Relaxed structures from a DFT study of a free-standing (0001) film of 4 cation layers cut from wurtzite (P63mc) GaN; bare, faces named by its polarization as cut

They can include metastable forms, forms that only their symmetry keeps from distorting, and reference structures, such as a clean host or a free molecule. Many lattices were held, and may come from another functional. Learned potentials proposed many of the starting structures, and made any amorphous part.

A film (4 Ga and 4 N atoms), relaxed in r2SCAN+rVV10:
8
Lattice="3.1847 0 0 1.5923 2.758 0 0 0 21.5" pbc="T T F"
Ga 1.631 0.988 7.034
N 3.223 1.907 6.982
N 1.631 0.99 9.496
Ga 3.223 1.909 9.48
Ga 1.631 0.991 12.02
N 3.223 1.911 12.005
N 1.631 0.992 14.518
Ga 3.223 1.911 14.465
